Relaxed surfaces of Pt5Cu3 (R-3m)

Miller indices refer to the conventional cell with roughly a = 5.5 Å, c = 13.4 Å. A slab's termination, or an adsorbate's site, needn't be the most stable one. Unless it was free, the lattice is the bulk crystal's, which may come from another functional.

A (0001) slab (9 Cu and 15 Pt atoms), relaxed in r2SCAN with the first 8 atoms held:
24
Lattice="5.4364 0 0 -2.7182 4.708 0 0 0 25.2147" pbc="T T F"
Pt 1.359 0.785 11.508
Pt 4.077 0.785 11.508
Pt 0 3.139 11.508
Pt 2.718 3.139 11.508
Pt 0 0 13.707
Cu 2.718 0 13.707
Cu -1.359 2.354 13.707
Cu 1.359 2.354 13.707
Pt 0 0 7.174
Pt -1.347 2.361 7.151
Pt 1.347 2.361 7.151
Pt 0 4.694 7.151
Cu 0 1.569 9.32
Pt 2.718 1.569 9.335
Cu -1.359 3.924 9.32
Cu 1.359 3.924 9.32
Pt 0 1.576 15.897
Pt 2.718 1.569 15.875
Pt -1.353 3.92 15.897
Pt 1.353 3.92 15.897
Cu 1.373 0.793 18.05
Cu 4.064 0.793 18.05
Cu 2.718 3.123 18.05
Pt 0 3.139 18.149

A (10-11) slab (9 Cu and 15 Pt atoms), relaxed in r2SCAN with the first 8 atoms held:
24
Lattice="5.403 0 0 -2.6681 4.6983 0 0 0 25.3054" pbc="T T F"
Pt 0.033 1.553 11.544
Pt 2.735 1.553 11.544
Cu -1.301 3.902 11.544
Pt 1.401 3.902 11.544
Cu -1.301 2.33 13.761
Pt 1.401 2.33 13.761
Pt -2.635 4.679 13.761
Cu 0.067 4.679 13.761
Pt -0.001 0 7.139
Pt 2.679 0.017 7.133
Cu 1.369 2.348 7.145
Pt 4.044 2.36 7.133
Cu 1.37 0.781 9.329
Pt 4.075 0.773 9.344
Pt 0.032 3.127 9.345
Cu 2.733 3.121 9.329
Pt 1.411 0.753 15.971
Cu 4.111 0.752 15.975
Pt 0.068 3.106 15.964
Pt 2.777 3.1 15.971
Cu 0.059 1.516 18.153
Pt 2.807 1.511 18.193
Pt -1.261 3.879 18.205
Cu 1.446 3.898 18.153

A (10-17) slab (18 Cu and 30 Pt atoms), relaxed in r2SCAN with the first 20 atoms held:
48
Lattice="5.4364 0 0 -2.7182 11.833 0 0 0 24.7187" pbc="T T F"
Cu 1.359 0.906 10.61
Cu 4.077 0.906 10.61
Pt 0 6.823 10.61
Pt 2.718 6.823 10.61
Pt 1.359 4.637 11.484
Pt 4.077 4.637 11.484
Cu 0 10.554 11.484
Pt 2.718 10.554 11.484
Pt 0 2.452 12.359
Pt 2.718 2.452 12.359
Cu -1.359 8.368 12.359
Cu 1.359 8.368 12.359
Pt 1.359 0.266 13.234
Pt 4.077 0.266 13.234
Pt 0 6.183 13.234
Cu 2.718 6.183 13.234
Cu 1.359 3.997 14.109
Cu 4.077 3.997 14.109
Pt 0 9.914 14.109
Pt 2.718 9.914 14.109
Cu -1.372 9.449 7.301
Cu 1.37 9.449 7.301
Pt -0.001 7.344 7.972
Cu 2.717 7.394 8.037
Pt 1.341 1.558 8.144
Pt 4.094 1.557 8.143
Pt 0 11.182 8.772
Pt 2.718 11.181 8.762
Cu 1.367 5.303 8.855
Cu 4.067 5.303 8.855
Pt 2.717 3.206 9.642
Cu -0.002 3.209 9.652
Pt -1.351 9.012 9.779
Pt 1.351 9.011 9.779
Cu 0 1.832 14.927
Pt 2.718 1.826 14.928
Pt -1.364 7.705 15.051
Pt 1.364 7.704 15.05
Pt 2.719 5.502 15.84
Pt 0.001 5.503 15.851
Cu -1.314 11.455 15.892
Cu 1.316 11.457 15.892
Cu 0 9.383 16.616
Pt 1.345 3.376 16.694
Pt 4.093 3.376 16.694
Pt 2.717 9.461 16.664
Pt 0.002 1.15 17.405
Pt 2.719 1.196 17.466

A (20-25) slab (18 Cu and 30 Pt atoms), relaxed in r2SCAN with the first 20 atoms held:
48
Lattice="5.4364 0 0 -2.7182 11.7871 0 0 0 24.7596" pbc="T T F"
Cu 1.359 2.759 10.623
Cu 4.077 2.759 10.623
Pt 0 8.653 10.623
Cu 2.718 8.653 10.623
Pt 0 4.923 11.502
Pt 2.718 4.923 11.502
Pt -1.359 10.816 11.502
Pt 1.359 10.816 11.502
Pt 0 1.192 12.38
Cu 2.718 1.192 12.38
Cu -1.359 7.086 12.38
Cu 1.359 7.086 12.38
Pt 1.359 3.356 13.258
Pt 4.077 3.356 13.258
Pt 0 9.249 13.258
Pt 2.718 9.249 13.258
Cu 0 5.519 14.136
Pt 2.718 5.519 14.136
Cu -1.359 11.412 14.136
Cu 1.359 11.412 14.136
Cu 2.718 0.076 7.287
Pt 2.718 11.773 7.255
Pt 1.345 2.205 8.014
Pt 4.091 2.205 8.014
Pt 0 8.17 8.081
Pt 2.718 8.214 8.117
Cu -1.324 10.261 8.802
Cu 1.324 10.261 8.802
Cu 0 4.287 8.875
Pt 2.718 4.268 8.882
Pt -1.361 6.458 9.677
Pt 1.361 6.458 9.677
Pt 0 0.608 9.793
Pt 2.718 0.612 9.8
Pt -1.357 7.666 14.968
Pt 1.357 7.666 14.968
Pt 0 1.849 15.086
Pt 2.718 1.841 15.088
Cu 1.342 3.969 15.885
Cu 4.095 3.969 15.885
Pt 0 9.786 16.021
Cu 2.718 9.784 16
Pt 1.34 0.143 16.628
Pt 4.096 0.143 16.628
Pt 0 6.01 16.741
Pt 2.718 6.022 16.762
Cu -1.378 8.127 17.459
Cu 1.378 8.127 17.459
